Relaxed structures from a DFT study of these cases:
- an O vacancy with 2 N in place of 2 O beside it near the interface of amorphous HfO2 on amorphous InGaZn4O7
- an O vacancy near the interface of amorphous HfO2 on amorphous InGaZn4O7

They can include metastable forms and reference structures, such as a clean host or a free molecule. Learned potentials proposed many of the starting structures, and made any amorphous part.

A periodic cell (Ga11Hf40In11N2O154Zn44, charge +2), relaxed in r2SCAN:
262
Lattice="11 0 0 0 11 0 0 0 26.5684" pbc="T T T"
O 4.432 8.642 0.067
O 2.991 6.477 0.613
O 10.972 7.145 0.575
In 1.438 2.58 0.852
O 6.781 8.98 0.903
O 9.708 9.508 0.914
Zn 0.102 10.839 1.022
Zn 7.33 7.121 1.114
O 1.895 10.025 1.16
O 6.17 5.563 1.32
Zn 2.866 8.395 1.332
O 5.197 0 1.499
Zn 5.889 1.825 1.461
O 1.311 4.537 1.478
In 7.975 10.525 1.61
Zn 4.386 5.956 1.94
Zn 3.319 0.087 2.035
O 10.811 1.599 2.012
Zn 10.128 7.907 2.202
O 7.741 1.456 2.324
O 2.586 1.849 2.455
Zn 5.524 9.165 2.462
O 5.311 3.289 2.565
O 8.844 4.124 2.678
Zn 6.874 4.365 2.711
Ga 9.249 2.363 2.784
O 8.377 7.249 2.799
O 4.227 7.812 2.768
Zn 1.42 5.175 3.254
O 3.406 5.438 3.618
O 7.012 9.944 3.585
Zn 0.937 1.81 3.695
O 0.035 6.459 3.674
In 3.666 3.205 3.751
O 10.229 9.129 3.931
O 3.927 10.525 3.9
In 8.975 5.688 4.138
Zn 5.71 0.193 4.372
O 1.653 3.497 4.435
O 9.885 1.831 4.511
Ga 3.665 7.118 4.457
O 2.147 8.288 4.519
Zn 8.146 8.655 4.474
O 7.017 4.837 4.636
Zn 10.067 10.898 4.707
Ga 0.362 7.893 4.787
O 1.21 0.258 5.029
O 4.955 2.013 5.008
Ga 2.679 9.997 5.08
Zn 6.296 3.309 5.474
O 8.188 7.151 5.69
O 4.999 7.354 5.676
Zn 0.911 4.588 5.937
O 9.929 4.884 5.875
Zn 9.448 2.995 6.105
Zn 6.444 6.088 6.11
O 8.813 10.34 6.093
O 2.177 5.935 6.434
O 5.928 10.809 6.381
Ga 1.101 1.283 6.599
O 10.994 7.851 6.577
O 7.664 2.358 6.746
Zn 5.29 8.945 6.742
Zn 4.584 1.266 6.752
O 3.253 9.484 6.776
Ga 7.611 0.444 6.938
O 0.333 2.892 6.928
O 5.268 4.43 6.879
In 9.376 6.476 7.338
Zn 10.086 9.465 7.333
O 2.765 1.092 7.355
Zn 3.611 5.171 7.474
Zn 1.803 7.435 7.646
O 0.09 0.144 7.66
O 7.542 5.436 7.989
O 6.29 8.261 8.337
Ga 2.552 10.348 8.319
In 6.485 3.56 8.428
O 5.111 1.94 8.535
Zn 0.573 3.796 8.71
O 10.622 5.49 8.748
O 9.338 8.291 8.748
O 7.64 0.207 8.757
O 1.436 8.936 8.844
O 3.433 6.771 8.865
O 2.529 4.006 8.954
Zn 3.221 2.216 9.242
Ga 0.117 0.805 9.389
Zn 4.569 8.241 9.402
O 4.121 10.136 9.432
Zn 5.689 0.39 9.502
In 6.659 6.348 9.632
O 1.94 0.634 9.738
O 10.637 2.487 9.795
In 7.666 9.248 9.775
O 5.263 4.762 10.028
In 10.885 8.814 10.302
O 7.246 3.017 10.436
In 3.222 5.391 10.45
O 10.034 10.742 10.371
Ga 10.199 5.779 10.49
Zn 8.115 1.258 10.574
O 8.351 6.006 10.908
O 5.962 7.888 10.855
O 6.759 10.84 11.046
O 0.462 6.98 11.109
O 3.922 1.838 11.177
In 3.182 10.764 11.279
Zn 5.501 3.27 11.436
O 8.869 8.771 11.514
Zn 10.63 2.446 11.742
Zn 8.294 4.163 11.69
O 10.328 4.411 11.744
O 1.473 9.669 11.895
O 2.235 4.507 12.147
O 3.63 6.74 12.112
Zn 1.997 7.838 12.19
Zn 9.316 10.514 12.27
N 8.967 1.45 12.414
Zn 2.592 2.604 12.357
O 4.462 9.577 12.441
Zn 8.233 7.283 12.561
Ga 5.085 7.799 12.556
Zn 6.285 10.553 12.847
O 0.95 1.681 12.96
Zn 0.523 5.359 13.055
N 5.13 3.853 13.227
O 6.485 6.917 13.436
Zn 3.569 5.098 13.545
O 8.055 4.042 13.639
Zn 1.003 10.72 13.668
O 1.355 7.038 13.822
O 5.136 0.685 13.904
O 9.52 6.629 13.887
O 10.177 9.897 13.921
Ga 8.819 2.404 13.995
Zn 6.351 4.96 14.222
O 7.206 9.503 14.21
O 2.885 2.727 14.363
Zn 10.732 8.05 14.357
Zn 4.11 10.099 14.417
O 10.84 4.181 14.556
O 4.513 8.1 14.657
O 2.274 9.62 14.774
Hf 4.723 2.347 14.889
Hf 0.962 2.533 15.049
O 9.78 1.785 15.398
Hf 9.284 5.261 15.377
O 3.075 5.649 15.381
Hf 2.577 7.63 15.437
Hf 8.748 10.225 15.414
O 1.116 0.67 15.545
Hf 6.503 7.853 15.483
O 7.311 5.93 15.635
O 5.24 4.046 15.991
O 0.669 7.974 16.187
O 8.457 8.352 16.16
O 7.584 0.659 16.297
O 8.205 3.765 16.284
O 4.729 1.282 16.562
O 1.802 3.287 16.745
O 10.256 9.996 16.685
O 5.833 9.297 16.845
Hf 1.36 10.232 16.908
O 5.465 6.723 17.03
O 9.846 6.027 17.118
Hf 3.356 4.66 17.168
O 2.944 8.809 17.163
Hf 8.776 2.099 17.376
Hf 6.67 4.811 17.45
Hf 10.144 8.017 17.543
Hf 5.943 0.237 17.663
O 1.993 0.678 18.093
Hf 4.568 8.102 18.147
O 10.288 3.525 18.161
O 2.946 6.282 18.233
O 10.293 1.042 18.309
Hf 0.983 2.304 18.529
O 7.348 3.081 18.46
O 4.917 4.317 18.468
O 0.392 9.376 18.705
O 7.713 0.564 18.821
O 7.758 5.975 18.796
O 8.765 8.766 18.913
O 4.873 10.007 18.963
O 2.39 3.852 19.142
Hf 9.629 5.153 19.233
O 0.237 6.797 19.242
O 5.257 1.59 19.322
Hf 9.459 10.658 19.6
O 5.658 7.505 19.811
Hf 4.254 3.283 20.1
Hf 1.864 5.718 20.059
Hf 7.713 7.704 20.27
Hf 7.28 2.111 20.405
Hf 1.17 8.872 20.448
O 0.756 2.034 20.532
O 8.715 3.748 20.52
Hf 4.467 0.047 20.594
O 2.787 7.594 20.596
O 2.497 10.37 20.628
O 0.043 4.697 20.74
O 9.073 1.212 20.842
O 9.054 6.463 20.978
O 5.939 3.538 21.128
O 10.961 10.429 21.083
O 3.43 1.728 21.228
O 3.571 5.016 21.179
O 8.434 9.583 21.289
O 6.303 0.528 21.41
Hf 10.154 2.796 21.567
Hf 4.743 7.438 21.663
Hf 1.673 0.777 21.915
O 4.799 9.494 21.893
O 0.023 8.037 22.068
O 6.787 8.006 22.131
O 1.437 5.977 22.319
Hf 10.258 5.944 22.512
O 5.773 5.944 22.633
O 7.791 2.542 22.692
Hf 6.72 10.041 22.689
O 1.748 3.223 22.923
Hf 9.988 9.915 22.889
O 10.887 1.196 22.964
Hf 6.558 4.129 23.012
Hf 2.948 4.679 23.12
O 1.639 9.768 23.069
O 10.345 3.985 23.218
O 3.615 7.375 23.358
O 8.308 5.499 23.483
Hf 1.585 7.74 23.491
O 4.642 3.533 23.645
O 8.362 10.92 23.578
O 8.903 8.291 23.779
O 2.398 1.009 23.862
Hf 7.162 7.124 24.1
O 5.766 0.644 24.235
Hf 0.572 2.493 24.513
O 10.986 6.75 24.495
O 6.139 8.932 24.478
Hf 7.762 1.522 24.651
O 2.476 5.715 24.812
O 10.803 9.731 24.814
Hf 4.089 1.927 24.865
Zn 9.167 4.158 24.908
O 7.22 3.604 25.011
O 9.56 2.158 25.105
Hf 1.882 10.446 25.136
O 5.655 6.125 25.237
O 2.157 8.402 25.322
Hf 3.961 7.161 25.44
O 2.435 2.968 25.6
Hf 9.876 8.137 25.676
O 3.727 0.087 25.796
O 0.017 4.135 25.755
O 8.204 7.052 25.926
Hf 5.612 10.217 26.029
O 0.811 0.958 26.059
O 7.341 0.386 26.308
Zn 5.955 4.434 26.281
O 5.174 2.639 26.39
Hf 1.121 5.692 26.394

A periodic cell (Ga11Hf40In11N2O154Zn44, charge +3, net moment 1 μB), relaxed in r2SCAN:
262
Lattice="11 0 0 0 11 0 0 0 26.5684" pbc="T T T"
O 4.387 8.615 0.113
O 10.938 7.102 0.557
O 2.954 6.46 0.658
In 1.436 2.513 0.873
O 6.74 8.951 0.938
O 9.701 9.468 0.901
Zn 0.108 10.787 1.047
Zn 7.328 7.106 1.123
O 1.888 9.992 1.233
O 6.168 5.551 1.33
Zn 5.928 1.778 1.436
Zn 2.855 8.366 1.433
O 1.278 4.474 1.489
O 5.18 10.988 1.492
In 7.974 10.474 1.613
O 10.833 1.542 2.035
Zn 4.407 5.991 1.981
Zn 3.321 0.057 2.077
Zn 10.157 7.892 2.192
O 7.765 1.411 2.327
O 2.603 1.822 2.475
O 5.344 3.247 2.504
Zn 5.498 9.137 2.53
O 8.881 4.088 2.641
Zn 6.901 4.333 2.7
Ga 9.274 2.327 2.788
O 8.412 7.218 2.786
O 4.192 7.788 2.858
Zn 1.462 5.151 3.243
O 3.446 5.386 3.615
O 0.101 6.491 3.644
O 7.037 9.917 3.595
Zn 0.965 1.787 3.732
In 3.721 3.178 3.734
O 10.233 9.15 3.935
O 3.997 10.546 3.931
In 9.05 5.648 4.098
Zn 5.793 0.221 4.38
O 1.706 3.477 4.434
Zn 8.178 8.599 4.414
O 9.923 1.829 4.525
O 7.102 4.804 4.613
Ga 3.604 7.02 4.598
O 2.178 8.333 4.588
Ga 0.392 7.931 4.769
Zn 10.08 10.902 4.755
O 5.043 2.036 5.003
O 1.265 0.266 5.106
Ga 2.755 10.023 5.125
Zn 6.4 3.303 5.525
O 8.269 7.136 5.661
O 5.061 7.35 5.673
O 10.054 4.892 5.837
Zn 1.049 4.605 5.919
Zn 9.55 3.008 6.131
Zn 6.524 6.092 6.059
O 2.374 6.022 6.24
O 8.908 10.36 6.212
O 6.039 10.839 6.392
O 0.072 7.862 6.577
Ga 1.167 1.308 6.662
Zn 4.667 1.278 6.743
Zn 5.389 8.97 6.667
O 7.781 2.36 6.801
O 3.408 9.57 6.814
O 5.397 4.481 6.868
Ga 7.692 0.467 7.014
O 0.431 2.946 6.952
In 9.488 6.467 7.274
O 2.849 1.147 7.409
Zn 3.72 5.21 7.435
Zn 10.25 9.496 7.368
Zn 1.932 7.468 7.569
O 0.118 0.234 7.756
O 7.705 5.46 7.978
O 6.387 8.289 8.275
Ga 2.723 10.437 8.396
O 5.237 1.969 8.483
In 6.563 3.618 8.471
Zn 0.662 3.884 8.735
O 10.804 5.636 8.722
O 2.628 4.067 8.813
O 3.486 6.787 8.812
O 1.594 8.996 8.752
O 7.66 0.178 8.883
O 9.559 8.365 8.872
Zn 3.328 2.296 9.189
Zn 4.581 8.284 9.328
Ga 0.236 0.915 9.471
In 6.698 6.41 9.528
Zn 5.743 0.456 9.56
In 7.791 9.192 9.635
O 4.238 10.189 9.551
O 2.022 0.634 9.821
O 10.682 2.584 9.812
O 5.423 4.829 9.967
In 0.218 9.069 10.276
O 7.473 3.104 10.372
In 3.421 5.336 10.404
Ga 10.235 6.052 10.394
Zn 8.307 1.355 10.498
O 10.107 10.847 10.482
O 5.911 7.9 10.764
O 8.402 6.303 10.854
O 3.965 1.999 11.042
O 6.562 0.672 11.349
O 0.296 7.277 11.254
In 3.394 10.919 11.497
Zn 5.807 2.55 11.589
Zn 8.322 4.376 11.555
O 10.342 4.635 11.617
O 8.183 9.245 11.7
Zn 10.676 2.715 11.751
O 2.291 4.465 11.921
O 1.643 9.73 11.916
O 3.616 6.747 12.109
Zn 2.017 7.87 12.233
Zn 2.612 2.594 12.348
Zn 9.346 10.744 12.324
Ga 5.091 7.774 12.449
N 9.063 1.703 12.591
Zn 8.208 7.451 12.552
O 4.712 9.582 12.559
Zn 6.584 10.229 12.619
O 0.862 1.813 12.984
Zn 0.077 5.599 13.115
N 5.561 3.283 13.363
O 6.423 6.914 13.415
O 3.593 0.808 13.496
O 8.127 4.351 13.476
Zn 2.862 5.276 13.584
Zn 1.107 10.835 13.679
O 1.413 6.905 13.801
O 10.185 9.937 13.846
Zn 6.305 4.981 13.864
O 9.537 6.789 13.863
Ga 8.894 2.812 14.22
O 2.737 3.233 14.33
O 7.111 9.471 14.323
Zn 10.888 8.165 14.398
Zn 4.019 10.13 14.52
O 10.579 4.212 14.57
Hf 4.405 2.249 14.825
O 2.022 9.474 14.842
O 4.446 8.188 14.858
Hf 0.87 2.607 15.045
O 9.881 1.757 15.426
Hf 9.113 5.48 15.428
Hf 8.758 10.1 15.378
O 1.353 0.785 15.537
O 3.06 5.676 15.473
Hf 6.385 7.796 15.542
O 7.108 5.819 15.636
Hf 2.53 7.624 15.594
O 4.8 0.607 15.975
O 8.228 3.638 15.996
O 8.496 8.188 16.106
O 4.886 3.68 16.202
O 0.588 7.559 16.202
O 7.645 0.519 16.293
O 10.386 9.833 16.514
O 1.652 3.334 16.786
O 5.295 6.618 17.046
O 5.957 9.109 17.046
Hf 1.372 10.347 16.958
Hf 3.25 4.62 17.191
Hf 8.776 2.028 17.274
O 9.673 5.959 17.283
O 2.84 8.857 17.261
Hf 6.471 4.736 17.434
Hf 5.905 0.077 17.581
Hf 10.18 7.97 17.573
O 2.001 0.789 18.138
O 10.257 0.945 18.227
O 10.143 3.454 18.194
Hf 4.446 7.976 18.238
O 7.294 3.026 18.301
O 2.897 6.308 18.279
Hf 0.873 2.339 18.574
O 4.823 4.383 18.577
O 0.305 9.465 18.69
O 7.624 0.474 18.779
O 7.535 5.848 18.81
O 8.718 8.713 18.883
O 4.742 9.972 18.906
O 5.149 1.557 19.192
O 2.288 3.854 19.181
Hf 9.396 5.052 19.265
O 0.307 6.971 19.33
Hf 9.401 10.603 19.578
O 5.596 7.491 19.841
Hf 4.163 3.264 20.118
Hf 1.799 5.718 20.096
Hf 7.174 2.023 20.261
Hf 7.635 7.714 20.273
Hf 1.078 8.8 20.408
Hf 4.361 0.012 20.528
O 8.541 3.672 20.502
O 0.615 2.027 20.567
O 2.761 7.592 20.624
O 2.405 10.337 20.589
O 10.898 4.716 20.716
O 8.958 1.163 20.785
O 8.949 6.432 20.953
O 5.875 3.412 21.127
O 10.878 10.379 21.085
O 3.332 1.688 21.189
O 3.541 5.011 21.186
O 8.347 9.547 21.255
O 6.207 0.512 21.352
Hf 9.976 2.733 21.618
Hf 4.683 7.415 21.689
Hf 1.581 0.727 21.878
O 4.71 9.485 21.878
O 6.71 8.006 22.148
O 10.957 7.997 22.064
O 1.387 5.947 22.306
Hf 10.208 5.923 22.49
O 5.761 5.896 22.625
O 7.865 2.53 22.735
Hf 6.612 10.052 22.681
Hf 9.916 9.843 22.885
O 10.825 1.185 22.972
O 1.766 3.246 22.997
Hf 6.532 4.068 22.963
Hf 2.956 4.704 23.145
O 1.586 9.738 23.053
O 10.324 3.965 23.206
O 3.561 7.278 23.369
O 8.263 5.434 23.504
Hf 1.533 7.715 23.481
O 4.626 3.5 23.634
O 8.3 10.869 23.564
O 2.364 0.978 23.819
O 8.862 8.22 23.752
Hf 7.101 7.093 24.092
O 5.742 0.621 24.198
Hf 0.562 2.477 24.513
O 10.954 6.716 24.478
O 6.079 8.902 24.483
Hf 7.742 1.464 24.665
Hf 4.041 1.873 24.801
O 10.756 9.68 24.789
Zn 9.137 4.12 24.88
O 2.446 5.669 24.861
O 7.148 3.544 25.015
O 9.52 2.158 25.125
Hf 1.843 10.419 25.1
O 5.598 6.109 25.241
O 2.134 8.389 25.299
Hf 3.9 7.143 25.484
O 2.452 2.888 25.641
O 0.007 4.096 25.741
Hf 9.841 8.084 25.664
O 3.698 0.05 25.761
O 8.157 7.025 25.913
O 0.778 0.911 26.044
Hf 5.572 10.164 26.062
O 7.31 0.341 26.314
O 5.231 2.617 26.341
Zn 5.93 4.453 26.288
Hf 1.096 5.64 26.426

A periodic cell (Ga11Hf40In11N2O154Zn44, charge +3, net moment 1 μB), relaxed in r2SCAN:
262
Lattice="11 0 0 0 11 0 0 0 26.5684" pbc="T T T"
O 4.431 8.641 0.04
O 2.986 6.48 0.607
O 10.968 7.148 0.578
In 1.412 2.585 0.864
O 6.773 8.988 0.898
O 9.701 9.506 0.913
Zn 0.077 10.852 1.016
Zn 7.335 7.134 1.12
O 1.89 10.05 1.078
O 6.155 5.586 1.326
Zn 2.854 8.415 1.297
O 5.177 0.009 1.493
Zn 5.891 1.819 1.461
O 1.299 4.548 1.47
In 7.972 10.52 1.621
Zn 4.373 5.98 1.95
Zn 3.297 0.095 2.034
O 10.795 1.596 2.015
Zn 10.131 7.919 2.215
O 7.725 1.461 2.318
O 2.552 1.847 2.467
O 5.273 3.296 2.522
Zn 5.522 9.167 2.456
O 8.833 4.131 2.655
Zn 6.858 4.351 2.688
O 4.184 7.854 2.746
Ga 9.235 2.371 2.78
O 8.374 7.264 2.803
Zn 1.407 5.21 3.234
O 3.39 5.474 3.625
O 6.997 9.954 3.58
Zn 0.912 1.823 3.728
In 3.644 3.218 3.739
O 0.032 6.492 3.691
O 10.216 9.151 3.927
O 3.873 10.576 3.907
In 8.962 5.696 4.119
Zn 5.674 0.202 4.349
O 1.634 3.531 4.403
Ga 3.612 7.177 4.436
O 9.873 1.851 4.507
O 2.116 8.346 4.541
Zn 8.151 8.689 4.497
O 7.002 4.827 4.598
Zn 10.068 10.915 4.724
Ga 0.343 7.928 4.819
O 4.929 2.057 5.025
O 1.169 0.288 5.118
Ga 2.658 10.044 5.125
Zn 6.278 3.335 5.502
O 4.947 7.406 5.644
O 8.123 7.157 5.694
Zn 0.903 4.63 5.883
O 9.911 4.921 5.867
Zn 6.389 6.143 5.977
Zn 9.449 3.022 6.099
O 8.831 10.33 6.104
O 5.915 10.8 6.331
O 2.118 5.97 6.491
O 10.924 7.912 6.594
Zn 4.555 1.222 6.742
Ga 1.055 1.31 6.692
O 7.68 2.342 6.743
Zn 5.253 8.952 6.773
O 3.288 9.588 6.805
Ga 7.588 0.419 6.899
O 0.328 2.958 6.913
O 5.375 4.578 6.913
In 9.361 6.529 7.314
O 2.74 1.121 7.415
Zn 3.646 5.262 7.417
Zn 10.103 9.537 7.438
O 10.96 0.302 7.812
Zn 1.557 7.288 7.884
O 7.759 5.343 8.14
O 6.246 8.185 8.345
In 6.59 3.55 8.406
Ga 2.535 10.343 8.375
O 5.188 1.955 8.474
Zn 0.706 3.997 8.586
O 7.553 0.086 8.703
O 10.891 5.791 8.688
O 2.662 4.02 8.839
O 3.396 6.759 8.946
O 9.328 8.381 8.851
O 1.315 9.012 8.865
Zn 3.264 2.222 9.185
Zn 4.531 8.224 9.446
Ga 0.156 1.01 9.523
O 4.105 10.129 9.474
Zn 5.627 0.43 9.562
In 6.717 6.326 9.63
O 1.954 0.664 9.803
O 10.892 2.757 9.829
In 7.552 9.209 9.825
O 5.455 4.643 10.082
Zn 8.186 1.122 10.285
O 7.528 2.913 10.416
In 3.397 5.259 10.427
Ga 10.284 6.068 10.401
In 10.831 9.086 10.451
O 9.916 0.151 10.582
O 8.439 6.114 10.899
O 5.957 7.849 10.873
O 4.087 1.811 11.046
O 6.705 10.88 11.103
O 0.444 7.239 11.214
In 3.211 10.797 11.345
Zn 5.734 3.064 11.372
O 8.847 8.927 11.531
Zn 0.555 3.122 11.593
Zn 8.548 4.162 11.554
O 10.457 4.684 11.648
O 2.281 4.221 11.916
O 1.345 9.867 11.93
O 3.778 6.373 12.199
Zn 2.137 8.007 12.204
O 3.896 9.082 12.315
Zn 9.115 10.668 12.402
Zn 2.942 2.431 12.464
Zn 8.294 7.379 12.548
Ga 5.079 7.641 12.56
O 1.021 1.838 12.97
Zn 0.186 5.707 13.119
Zn 6.37 10.954 13.077
N 5.717 3.347 13.285
N 8.045 1.031 13.372
O 6.561 6.889 13.412
O 8.382 4.127 13.506
O 4.546 0.543 13.585
Zn 2.928 5.199 13.557
Zn 0.951 10.818 13.676
O 1.529 7.002 13.753
Zn 6.526 4.97 13.889
O 9.595 6.753 13.923
O 10.153 9.915 13.894
O 2.998 2.996 14.34
O 7.075 9.459 14.278
Zn 3.9 9.883 14.284
Ga 8.567 2.51 14.42
Zn 10.938 8.173 14.386
O 10.975 4.389 14.642
O 4.498 8.033 14.695
O 2.062 9.433 14.84
Hf 4.732 2.271 14.9
Hf 0.952 2.604 15.006
Hf 9.284 5.304 15.357
O 3.025 5.574 15.44
Hf 8.73 10.081 15.383
O 1.35 0.714 15.462
O 9.997 1.914 15.476
Hf 6.471 7.767 15.508
O 7.255 5.809 15.61
Hf 2.567 7.531 15.605
O 8.163 3.558 16.042
O 5.086 3.84 16.144
O 0.637 7.598 16.198
O 8.463 8.231 16.15
O 7.737 0.577 16.316
O 4.894 0.948 16.343
O 10.378 9.836 16.542
O 1.815 3.238 16.756
Hf 1.404 10.284 16.893
O 5.398 6.641 17.021
O 5.932 9.158 16.961
Hf 3.353 4.589 17.184
O 9.702 5.919 17.19
O 2.937 8.841 17.205
Hf 8.868 2.043 17.399
Hf 6.601 4.765 17.423
Hf 10.174 7.94 17.547
Hf 6.016 0.113 17.671
O 2.066 0.697 18.09
O 10.272 3.458 18.205
O 2.927 6.296 18.193
Hf 4.552 8.041 18.186
O 10.371 0.926 18.264
O 7.432 3.114 18.406
Hf 1.006 2.286 18.526
O 4.93 4.382 18.557
O 0.399 9.348 18.69
O 7.757 0.57 18.814
O 7.68 5.945 18.834
O 8.768 8.747 18.893
O 4.861 9.979 18.964
O 2.395 3.844 19.141
Hf 9.566 5.116 19.249
O 0.215 6.76 19.209
O 5.274 1.585 19.273
Hf 9.481 10.616 19.617
O 5.647 7.484 19.819
Hf 1.856 5.714 20.033
Hf 4.264 3.282 20.115
Hf 7.707 7.666 20.235
Hf 7.296 2.105 20.381
Hf 1.192 8.876 20.433
O 0.778 2.022 20.534
Hf 4.482 0.048 20.578
O 8.693 3.737 20.56
O 2.8 7.586 20.562
O 2.511 10.366 20.632
O 0.035 4.685 20.734
O 9.095 1.218 20.814
O 9.052 6.446 20.978
O 5.952 3.513 21.133
O 10.979 10.425 21.085
O 3.45 1.715 21.238
O 3.57 5.014 21.171
O 8.454 9.577 21.282
O 6.329 0.518 21.38
Hf 10.175 2.786 21.564
Hf 4.749 7.437 21.668
Hf 1.686 0.767 21.922
O 4.815 9.495 21.886
O 0.036 8.033 22.05
O 6.8 7.993 22.109
O 1.437 5.978 22.306
Hf 10.274 5.938 22.503
O 5.783 5.938 22.629
O 7.789 2.522 22.715
Hf 6.747 10.023 22.657
O 1.776 3.225 22.937
Hf 10.012 9.889 22.893
O 10.898 1.207 22.965
Hf 6.558 4.115 23.001
Hf 2.961 4.695 23.11
O 1.623 9.772 23.082
O 10.363 3.981 23.213
O 3.61 7.364 23.351
O 8.307 5.457 23.516
Hf 1.583 7.74 23.491
O 4.649 3.535 23.643
O 8.379 10.899 23.577
O 8.923 8.261 23.759
O 2.403 1.004 23.872
Hf 7.169 7.123 24.092
O 5.772 0.66 24.229
Hf 0.594 2.499 24.512
O 10.992 6.743 24.493
O 6.166 8.937 24.458
Hf 7.756 1.489 24.64
Hf 4.08 1.916 24.835
O 2.477 5.706 24.809
O 10.8 9.725 24.824
Zn 9.167 4.142 24.884
O 7.209 3.576 25.039
O 9.551 2.189 25.105
O 5.66 6.124 25.225
Hf 1.883 10.442 25.172
O 2.154 8.393 25.322
Hf 3.958 7.15 25.437
O 2.462 2.949 25.63
O 0.027 4.129 25.746
Hf 9.873 8.13 25.683
O 3.742 0.096 25.79
O 8.196 7.056 25.922
O 0.789 0.97 26.046
Hf 5.621 10.207 26.025
O 7.347 0.376 26.308
Zn 5.965 4.473 26.289
O 5.235 2.663 26.369
Hf 1.119 5.699 26.388
